Crystal record: LaCuN (P42/mmc)

This crystal was built from LaNiN (P42/mmc; itself a constructed crystal) by replacing Ni by Cu.

How was it computed?
r2SCAN: meta-GGA DFT (our DFT code), gave the structure
PBEsol: plane-wave DFT (our DFT code), relaxed for itself

Computing times, on virtual CPUs of a shared AMD EPYC server
Method | k-points | One run
r2SCAN (our DFT code) | 10×10×5 | 37 s on 1 CPU
PBEsol (our DFT code) | 10×10×5 | 21 s on 1 CPU
rSCAN (VASP) | 10×10×5 | not given
HSE06 (our DFT code) | 8×8×4 | 69 s on 2 CPUs
One run is the wall time to compute the 6-atom cell from scratch, at fixed geometry with those k-points, plus any analysis of its bands, orbitals and charges, which differs between methods.

The plasma energy is the unscreened one, from the bands' slopes on the Fermi surface, which was sampled on a fine grid of its own, and not on the k-mesh. It is not the plasmon's energy, which is shifted by transitions between bands. Among metals that have been measured, Drude fits to optical data mostly come within 10% of such values for simple and noble metals. They are up to about 40% lower for transition metals and their compounds, and lower still for strongly correlated ones. The mean over directions is a root mean square. The product ρλ of resistivity and mean free path follows from the Fermi surface alone, which was sampled on a fine grid of its own, and not on the k-mesh. It assumes one mean free path λ for all electrons, and gives neither ρ nor λ by itself. The smaller it is, the less resistivity a thin film's or wire's surfaces add. As a guide to real films it is rough: among metals that have been measured, fits to resistivity against thickness match it for some, and are larger for most, at times tenfold. The mean over directions is a harmonic one, and can be far from the value in any one direction: here the values in the basal plane and along c differ by a factor of up to 1.7.

Where are the atoms?
data_LaCuN
_symmetry_space_group_name_H-M 'P42/mmc'
_symmetry_Int_Tables_number 131
_cell_length_a 3.784
_cell_length_b 3.784
_cell_length_c 7.207
_cell_angle_alpha 90
_cell_angle_beta 90
_cell_angle_gamma 90
loop_
_atom_site_label
_atom_site_fract_x
_atom_site_fract_y
_atom_site_fract_z
N1 0 0.5 0
Cu1 0.5 0.5 0
La1 0 0 0.25

What does the calculation predict?
Method | Formation energy (eV/atom) | Volume per atom (Å³) | Drude plasma energy (mean over directions), in eV | Resistivity times mean free path, ρλ (mean over directions), in 10⁻¹⁶ Ω m²
r2SCAN | −0.724 | 17.20 | 4.28 | 12.5
PBEsol | −0.677 | 16.69 | 4.35 | 11.2

It has no band gap in r2SCAN. It has none in HSE06 either.

What is known of its stability?
At 0 K, PBEsol finds an imaginary vibration in a supercell of 192 atoms, which may only come from too few k-points.